Relaxed point defects in MgBa2H6 (P-3m1)

Each is one defect in a periodic cell, named by the atoms that it adds and removes. Nearby atoms may have rearranged, and its site needn't be the most stable one. Unless it was free, the lattice is the bulk crystal's, which may come from another functional.

Cs in place of one Ba atom (Ba11CsH36Mg6, charge +1), loosely relaxed in r2SCAN+rVV10:
54
Lattice="0 9.8158 0 8.5007 4.9079 0 -2.8336 4.9079 -8.9861" pbc="T T T"
Mg 2.761 14.764 -8.788
H -1.447 9.006 -8.089
H 4.221 13.882 -8.093
H 1.419 9.016 -8.015
H 5.635 11.442 -8.03
H -0.017 11.506 -8.016
H -1.401 13.927 -7.967
H 1.297 13.894 -8.005
H 2.767 16.472 -8.015
H 4.161 9.061 -7.923
Ba 2.774 11.481 -7.865
Ba -0.086 6.666 -7.846
Ba 5.681 16.308 -7.734
Ba 2.843 8.132 -5.699
H 6.563 10.301 -5.692
Ba -0.072 12.979 -5.713
Cs 5.587 13.028 -5.726
H -1.21 5.532 -5.566
H 1.173 5.691 -5.553
H 5.654 7.996 -5.574
H -1.362 10.658 -5.55
H 4.083 15.58 -5.592
H 0.09 8.08 -5.507
H 1.572 10.594 -5.542
H 2.648 13.004 -5.53
Mg 2.718 4.88 -4.535
Mg 0.019 9.774 -4.529
H 1.287 4.09 -3.473
H 2.747 6.586 -3.521
H 1.468 8.989 -3.478
H 0.02 11.479 -3.514
Ba 5.631 6.426 -3.448
H 7.135 9.013 -3.395
H 4.102 9.066 -3.436
H 5.611 11.483 -3.364
H 4.125 13.934 -3.409
H 7.131 13.915 -3.394
Ba 0.028 6.635 -3.27
Ba 2.73 11.542 -3.29
Mg 5.621 9.792 -2.628
Ba -0.012 3.232 -1.225
Ba 2.734 8.17 -1.211
H 5.587 8.314 -1.223
H 4.309 10.573 -1.191
H 6.887 10.575 -1.206
Ba 5.634 13.179 -1.221
H 2.823 3.219 -1.056
H 1.332 5.779 -1.074
H 4.248 5.811 -1.056
H 1.431 10.651 -1.052
H 6.995 5.761 -1.041
H -0.068 8.108 -0.974
Mg 2.799 4.936 -0.075
Mg 8.462 4.899 -0.013

Cs in place of one Ba atom (Ba11CsH36Mg6, atomic moments summing to 0.3 μB), loosely relaxed in r2SCAN+rVV10:
54
Lattice="0 9.8158 0 8.5007 4.9079 0 -2.8336 4.9079 -8.9861" pbc="T T T"
Mg 2.784 14.757 -8.807
H -1.414 9.007 -8.079
H 5.677 11.475 -8.087
H 4.25 13.892 -8.092
H 1.452 9.02 -8.001
H 4.21 9.007 -7.979
H -0.012 11.514 -8.002
H -1.383 13.935 -7.963
H 1.318 13.91 -7.99
H 2.8 16.464 -8.009
Ba -0.042 6.65 -7.803
Ba 2.834 11.483 -7.783
Ba 5.685 16.277 -7.74
Ba 2.943 8.225 -5.685
H 5.958 10.11 -5.689
Cs 5.611 13 -5.713
Ba -0.134 13.06 -5.687
H 1.178 5.695 -5.551
H 5.66 7.875 -5.569
H 6.681 10.404 -5.59
H 1.49 10.653 -5.551
H 2.627 13.048 -5.55
H 4.126 15.595 -5.594
H 0.122 8.102 -5.511
H -1.373 10.667 -5.547
Mg 2.731 4.916 -4.575
Mg 0.024 9.798 -4.554
H 1.305 4.107 -3.489
H 2.765 6.604 -3.529
H 1.485 9.017 -3.484
H 0.018 11.501 -3.511
Ba 5.631 6.41 -3.422
H 4.147 8.98 -3.365
H 7.155 9.015 -3.395
Ba 2.773 11.54 -3.358
H 7.156 13.919 -3.398
H 4.131 13.953 -3.428
Ba 0.047 6.639 -3.296
H 5.658 11.518 -3.3
Mg 5.643 9.801 -2.647
Ba 0.03 3.232 -1.243
Ba 2.774 8.17 -1.206
H 5.624 8.325 -1.229
H 4.333 10.573 -1.181
H 6.924 10.568 -1.205
Ba 5.659 13.166 -1.207
H 1.365 5.767 -1.075
H 7.026 5.756 -1.051
H 1.468 10.639 -1.058
H 2.858 3.233 -1.046
H 4.281 5.804 -1.046
H -0.019 8.104 -0.989
Mg 2.839 4.942 -0.061
Mg 8.492 14.715 -0.016

Cs in place of one Ba atom (Ba31CsH96Mg16, charge -1), relaxed in r2SCAN+rVV10:
144
Lattice="-8.5007 4.9079 8.9861 8.5007 -4.9079 8.9861 5.6672 9.8158 8.9861" pbc="T T T"
H 1.51 0.692 3.503
H 4.212 -0.847 5.508
H -0.005 1.563 5.619
H -1.476 4.116 5.616
H 1.469 4.119 5.613
Ba -2.805 1.646 5.685
Ba 2.794 1.651 5.682
Ba -0.005 3.272 7.793
Ba 5.668 3.271 7.781
H 5.639 -1.683 7.93
H 4.196 0.845 7.945
H 1.454 0.832 7.984
H -2.849 3.229 7.989
H 2.834 3.226 7.981
H 4.284 5.743 7.977
H -1.39 5.753 7.993
H 1.374 5.752 7.986
Mg 5.65 0.004 8.936
Mg -2.849 4.912 9.006
Mg 2.829 4.904 8.985
H 8.499 -3.281 9.891
H 7.078 -0.822 9.888
H 4.205 -0.826 9.982
H -0.006 1.672 10.012
H 5.648 1.671 9.984
H -4.298 4.062 10.012
H -1.392 4.069 10.016
H 1.376 4.07 10.007
H 4.279 4.067 10.006
H 7.041 4.057 10.007
H -2.836 6.589 10.016
H 2.832 6.577 10.007
H 1.459 8.972 10.007
H 4.222 8.957 9.982
Ba 5.723 -3.243 10.214
Ba 2.828 1.633 10.184
Ba -0.002 6.543 10.194
Ba 5.664 6.533 10.19
Ba -5.729 6.572 10.219
Cs 8.502 -1.639 12.227
Ba 2.834 -1.633 12.277
Ba -0.004 3.27 12.271
Ba 5.662 3.263 12.278
Ba -2.835 8.178 12.28
Ba 2.835 8.174 12.277
Ba 8.498 8.173 12.279
H 5.514 -1.665 12.488
H -1.448 0.85 12.46
H 1.444 0.84 12.46
H 4.19 0.849 12.471
H 7.028 0.955 12.49
H 9.971 0.958 12.489
H -2.834 3.228 12.46
H 2.822 3.23 12.458
H 8.498 3.232 12.458
H -4.281 5.738 12.458
H -1.383 5.74 12.464
H 1.369 5.73 12.46
H 4.277 5.747 12.462
H 7.048 5.736 12.466
H 0.01 8.136 12.461
H 5.666 8.106 12.468
H -5.516 8.152 12.487
H 4.152 10.511 12.489
H 1.446 10.647 12.459
Mg 5.647 0.005 13.493
Mg -2.843 4.908 13.478
Mg 2.828 4.904 13.474
Mg 8.502 4.893 13.479
Mg -5.651 9.822 13.492
Mg 0.008 9.814 13.478
Mg 5.665 9.788 13.494
H 4.169 -0.813 14.517
H -0.006 1.674 14.488
H 5.618 1.695 14.52
H 11.383 1.696 14.518
H -1.388 4.066 14.485
H 1.374 4.068 14.486
H 4.278 4.073 14.495
H 7.047 4.062 14.498
H 9.954 4.063 14.499
H -2.832 6.582 14.497
H 2.824 6.571 14.498
H 8.508 6.564 14.5
H 4.217 8.915 14.516
H 7.114 8.914 14.516
H -4.17 9.003 14.515
H -1.438 8.974 14.497
H 1.453 8.97 14.498
H 0.002 11.488 14.5
Ba 2.826 1.633 14.694
Ba 8.499 1.595 14.669
Ba -0.002 6.544 14.681
Ba 5.666 6.528 14.689
Ba -2.827 11.45 14.688
Ba -0.001 3.269 16.737
Ba 5.674 3.261 16.768
Ba 11.322 3.271 16.766
Ba 2.825 8.184 16.767
Ba 8.498 8.173 16.767
Ba 0.009 13.081 16.768
H 1.466 0.811 16.924
H 2.858 3.225 16.923
H 12.699 5.721 16.92
H -1.393 5.765 16.92
H 1.391 5.767 16.92
H 4.303 5.751 16.942
H -2.835 13.022 16.938
H 4.205 0.841 16.979
H 8.505 3.235 16.956
H 7.058 5.746 16.962
H 9.96 5.747 16.966
H -0.002 8.125 16.963
H 5.663 8.136 16.96
H -1.45 10.64 16.961
H 1.449 10.64 16.959
H 4.204 10.651 16.972
Mg 2.846 4.911 17.927
Mg 8.514 4.913 17.985
Mg -0.002 9.793 17.985
Mg 5.664 9.814 17.972
H 1.416 4.088 18.875
H 4.295 4.079 18.969
H 7.058 4.071 18.993
H 2.85 6.58 18.972
H 8.505 6.589 18.996
H 1.455 8.965 18.993
H 4.215 8.975 18.991
H 7.113 8.974 18.992
H 0.001 11.474 18.996
H -1.391 13.862 18.969
Ba -0.003 6.469 19.201
Ba 5.669 6.542 19.177
Ba 2.829 11.443 19.181
Ba 2.833 8.174 21.265
H 5.655 8.139 21.446
H 7.053 5.746 21.451
H 4.309 5.754 21.456
H 1.458 10.637 21.451
Mg 5.663 9.814 22.46
H 4.216 8.984 23.481
H 7.106 8.971 23.48
Ba 2.827 11.442 23.668
Mg 5.666 9.794 26.911
